Relaxed surfaces of Mn2CoAl2B2 (Cmmm)

Miller indices refer to the conventional cell with roughly a = 2.9 Å, b = 16.7 Å, c = 2.9 Å. A slab's termination, or an adsorbate's site, needn't be the most stable one. Unless it was free, the lattice is the bulk crystal's, which may come from another functional.

A (010) slab (8 Al, 8 B, 4 Co and 8 Mn atoms), relaxed in r2SCAN with the first 14 atoms held:
28
Lattice="2.9485 0 0 0 5.7414 0 0 0 29.3764" pbc="T T F"
Al 0 1.435 5.927
Al 0 4.306 5.927
Co 1.474 0 7.196
Co 1.474 2.871 7.196
Al 0 1.435 8.64
Al 0 4.306 8.64
Mn 1.474 0 10.287
Mn 1.474 2.871 10.287
B 0 1.435 10.958
B 0 4.306 10.958
B 1.474 1.435 11.939
B 1.474 4.306 11.939
Mn 0 0 12.61
Mn 0 2.871 12.61
Al 1.474 1.435 14.264
Al 1.474 4.306 14.264
Co 0 0 15.634
Co 0 2.871 15.634
Al 1.474 1.435 17.006
Al 1.474 4.306 17.006
Mn 0 0 18.676
Mn 0 2.871 18.676
B 1.474 1.435 19.35
B 1.474 4.306 19.35
B 0 1.435 20.331
B 0 4.306 20.331
Mn 1.474 0 21.041
Mn 1.474 2.871 21.041

A (010) slab with O added as an adsorbate (24 Al, 24 B, 12 Co, 24 Mn and 1 O atoms, net moment 0.6 μB), relaxed in r2SCAN with the first 42 atoms held:
85
Lattice="2.9485 5.7414 0 -5.897 5.7414 0 0 0 29.3764" pbc="T T F"
Al 0 1.435 5.927
Al -2.948 4.306 5.927
Al 0 4.306 5.927
Al -2.948 7.177 5.927
Al 0 7.177 5.927
Al -2.948 10.047 5.927
Co -1.474 2.871 7.196
Co 1.474 2.871 7.196
Co -4.423 5.741 7.196
Co -1.474 5.741 7.196
Co 1.474 5.741 7.196
Co -1.474 8.612 7.196
Al 0 1.435 8.64
Al -2.948 4.306 8.64
Al 0 4.306 8.64
Al -2.948 7.177 8.64
Al 0 7.177 8.64
Al -2.948 10.047 8.64
Mn -1.474 2.871 10.287
Mn 1.474 2.871 10.287
Mn -4.423 5.741 10.287
Mn -1.474 5.741 10.287
Mn 1.474 5.741 10.287
Mn -1.474 8.612 10.287
B 0 1.435 10.958
B -2.948 4.306 10.958
B 0 4.306 10.958
B -2.948 7.177 10.958
B 0 7.177 10.958
B -2.948 10.047 10.958
B -1.474 1.435 11.939
B -4.423 4.306 11.939
B -1.474 4.306 11.939
B 1.474 4.306 11.939
B -4.423 7.177 11.939
B -1.474 7.177 11.939
Mn 0 0 12.61
Mn -2.948 2.871 12.61
Mn 0 2.871 12.61
Mn -2.948 5.741 12.61
Mn 0 5.741 12.61
Mn -2.948 8.612 12.61
Al -1.474 1.44 14.259
Al -1.474 4.299 14.258
Al 1.474 4.3 14.259
Al -4.423 7.183 14.258
Al -1.474 7.181 14.256
Al -1.475 10.043 14.256
Co 0 0.003 15.613
Co 0 2.87 15.613
Co -2.948 5.741 15.608
Co 0 5.738 15.613
Co -2.947 8.613 15.609
Co -0.001 8.611 15.609
Al -1.478 1.443 16.972
Al -1.478 4.296 16.972
Al 1.478 4.297 16.972
Al -4.419 7.185 16.972
Al -1.474 7.178 16.962
Al -1.474 10.045 16.962
Mn 0.002 0.003 18.631
Mn 0 2.87 18.643
Mn -2.948 5.741 18.626
Mn -0.002 5.736 18.631
Mn -2.934 8.612 18.63
Mn -0.014 8.611 18.63
B -1.477 1.45 19.315
B -1.477 4.295 19.323
B 1.477 4.289 19.315
B -4.42 7.186 19.324
B -1.475 7.193 19.301
B -1.474 10.029 19.301
B 0 1.44 20.304
B -2.963 4.275 20.277
B 0 4.299 20.304
B -2.934 7.206 20.277
B -0.015 7.202 20.272
B -2.934 10.02 20.272
Mn -1.492 2.868 21.02
Mn -4.414 5.727 21.005
Mn 1.474 5.74 20.986
Mn -1.483 5.753 21.005
Mn -4.405 8.613 21.019
Mn -1.474 8.611 21.059
O -1.474 8.611 22.652

A (010) slab with O added as an adsorbate (24 Al, 24 B, 12 Co, 24 Mn and 1 O atoms), relaxed in r2SCAN with the first 42 atoms held:
85
Lattice="2.9485 5.7414 0 -5.897 5.7414 0 0 0 29.3764" pbc="T T F"
Al 0 1.435 5.927
Al -2.948 4.306 5.927
Al 0 4.306 5.927
Al -2.948 7.177 5.927
Al 0 7.177 5.927
Al -2.948 10.047 5.927
Co -1.474 2.871 7.196
Co 1.474 2.871 7.196
Co -4.423 5.741 7.196
Co -1.474 5.741 7.196
Co 1.474 5.741 7.196
Co -1.474 8.612 7.196
Al 0 1.435 8.64
Al -2.948 4.306 8.64
Al 0 4.306 8.64
Al -2.948 7.177 8.64
Al 0 7.177 8.64
Al -2.948 10.047 8.64
Mn -1.474 2.871 10.287
Mn 1.474 2.871 10.287
Mn -4.423 5.741 10.287
Mn -1.474 5.741 10.287
Mn 1.474 5.741 10.287
Mn -1.474 8.612 10.287
B 0 1.435 10.958
B -2.948 4.306 10.958
B 0 4.306 10.958
B -2.948 7.177 10.958
B 0 7.177 10.958
B -2.948 10.047 10.958
B -1.474 1.435 11.939
B -4.423 4.306 11.939
B -1.474 4.306 11.939
B 1.474 4.306 11.939
B -4.423 7.177 11.939
B -1.474 7.177 11.939
Mn 0 0 12.61
Mn -2.948 2.871 12.61
Mn 0 2.871 12.61
Mn -2.948 5.741 12.61
Mn 0 5.741 12.61
Mn -2.948 8.612 12.61
Al -1.473 1.437 14.261
Al -1.474 4.304 14.261
Al 1.475 4.305 14.262
Al -4.423 7.178 14.262
Al -1.475 7.178 14.261
Al -1.475 10.046 14.261
Co 0 0 15.633
Co -2.949 2.871 15.632
Co -0.003 2.873 15.633
Co -2.946 5.739 15.627
Co -0.003 5.743 15.627
Co -2.945 8.61 15.633
Al -4.413 4.306 17.004
Al -1.478 4.322 17.016
Al 1.468 4.31 17
Al -4.417 7.172 17
Al -1.47 7.161 17.016
Al 1.464 7.177 17.004
Mn -0.009 2.886 18.638
Mn -2.94 8.597 18.638
Mn 0 0 18.656
Mn -2.949 2.871 18.678
Mn -2.968 5.744 18.719
Mn 0.02 5.739 18.719
B 1.463 4.305 19.347
B -4.411 7.178 19.346
B -4.411 4.312 19.357
B -1.474 4.305 19.361
B -1.475 7.177 19.361
B 1.463 7.171 19.357
B 0.003 1.493 20.231
B -2.951 9.99 20.231
B -2.952 4.31 20.344
B 0.007 4.299 20.341
B -2.955 7.183 20.341
B 0.004 7.173 20.344
Mn -1.476 2.867 21.046
Mn 1.474 2.871 21.03
Mn -1.473 8.615 21.046
Mn -1.474 5.741 21.06
Mn -4.571 5.745 21.17
Mn 1.623 5.738 21.171
O -5.895 5.741 22.469

A (010) slab (24 Al, 24 B, 12 Co and 24 Mn atoms), relaxed in r2SCAN with the first 42 atoms held:
84
Lattice="2.9485 5.7414 0 -5.897 5.7414 0 0 0 29.3764" pbc="T T F"
Al 0 1.435 5.927
Al -2.948 4.306 5.927
Al 0 4.306 5.927
Al -2.948 7.177 5.927
Al 0 7.177 5.927
Al -2.948 10.047 5.927
Co -1.474 2.871 7.196
Co 1.474 2.871 7.196
Co -4.423 5.741 7.196
Co -1.474 5.741 7.196
Co 1.474 5.741 7.196
Co -1.474 8.612 7.196
Al 0 1.435 8.64
Al -2.948 4.306 8.64
Al 0 4.306 8.64
Al -2.948 7.177 8.64
Al 0 7.177 8.64
Al -2.948 10.047 8.64
Mn -1.474 2.871 10.287
Mn 1.474 2.871 10.287
Mn -4.423 5.741 10.287
Mn -1.474 5.741 10.287
Mn 1.474 5.741 10.287
Mn -1.474 8.612 10.287
B 0 1.435 10.958
B -2.948 4.306 10.958
B 0 4.306 10.958
B -2.948 7.177 10.958
B 0 7.177 10.958
B -2.948 10.047 10.958
B -1.474 1.435 11.939
B -4.423 4.306 11.939
B -1.474 4.306 11.939
B 1.474 4.306 11.939
B -4.423 7.177 11.939
B -1.474 7.177 11.939
Mn 0 0 12.61
Mn -2.948 2.871 12.61
Mn 0 2.871 12.61
Mn -2.948 5.741 12.61
Mn 0 5.741 12.61
Mn -2.948 8.612 12.61
Al -1.474 1.435 14.263
Al -4.423 4.306 14.263
Al -1.474 4.306 14.262
Al 1.474 4.306 14.263
Al -4.423 7.177 14.263
Al -1.474 7.177 14.262
Co 0 0 15.635
Co -2.948 2.871 15.635
Co 0 2.871 15.635
Co -2.949 5.741 15.635
Co 0 5.741 15.635
Co -2.948 8.612 15.635
Al -1.474 1.435 17.01
Al -4.423 4.306 17.01
Al -1.474 4.306 17.01
Al 1.474 4.306 17.01
Al -4.423 7.177 17.01
Al -1.474 7.177 17.01
Mn 0 0 18.68
Mn -2.948 2.871 18.681
Mn 0 2.871 18.681
Mn -2.948 5.741 18.681
Mn -0.001 5.741 18.681
Mn -2.949 8.612 18.681
B -1.474 1.435 19.354
B -4.422 4.306 19.354
B -1.474 4.306 19.354
B 1.474 4.306 19.354
B -4.423 7.177 19.354
B -1.474 7.177 19.354
B 0 1.435 20.335
B -2.948 4.306 20.336
B 0 4.306 20.336
B -2.948 7.177 20.336
B 0 7.176 20.336
B -2.948 10.048 20.335
Mn -1.474 2.871 21.046
Mn 1.474 2.87 21.046
Mn -4.423 5.741 21.045
Mn -1.474 5.741 21.045
Mn 1.474 5.741 21.045
Mn -1.474 8.612 21.045
